Relaxed structures: Ca3Pt7Al2

One point defect at a time was put into Ca3Pt7Al2: Ca vacancy (20-fold site); Ca vacancy (16-fold site). The perfect cell has 36 atoms. Its lattice was held, and the atoms relaxed.

A neutral Ca vacancy (20-fold site) in Ca3Pt7Al2 (C2/m), 36-atom cell, relaxed in r2SCAN:
{"group": "C2/m", "cell": {"a": 9.57, "b": 16.577, "c": 8.867, "beta": 111.09}, "sites": [["Al", "4i", 0.1819, 0.5, 0.9996], ["Al", "8j", 0.1574, 0.1569, 0.9969], ["Ca", "4g", 0, 0.3325, 0], ["Ca", "4i", 0.1228, 0, 0.3783], ["Ca", "8j", 0.1427, 0.3353, 0.4225], ["Pt", "2d", 0, 0.5, 0.5], ["Pt", "4h", 0, 0.1697, 0.5], ["Pt", "4i", 0.0746, 0.5, 0.2247], ["Pt", "8j", 0.081, 0.1708, 0.2369], ["Pt", "8j", 0.1663, 0.4142, 0.7632], ["Pt", "8j", 0.1754, 0.2503, 0.7785], ["Pt", "8j", 0.1767, 0.0845, 0.7603]]}

A neutral Ca vacancy (20-fold site) in Ca3Pt7Al2 (C2/m), 36-atom cell, relaxed in PBEsol:
{"group": "C2/m", "cell": {"a": 9.506, "b": 16.465, "c": 8.839, "beta": 111.01}, "sites": [["Al", "4i", 0.1816, 0.5, 0.4992], ["Al", "8j", 0.1572, 0.1569, 0.4964], ["Ca", "4h", 0, 0.3324, 0.5], ["Ca", "4i", 0.1251, 0, 0.8836], ["Ca", "8j", 0.1424, 0.3349, 0.9223], ["Pt", "2b", 0, 0.5, 0], ["Pt", "4g", 0, 0.1699, 0], ["Pt", "4i", 0.0756, 0.5, 0.727], ["Pt", "8j", 0.082, 0.1705, 0.7388], ["Pt", "8j", 0.166, 0.4142, 0.2614], ["Pt", "8j", 0.1748, 0.2503, 0.2765], ["Pt", "8j", 0.1756, 0.0843, 0.258]]}
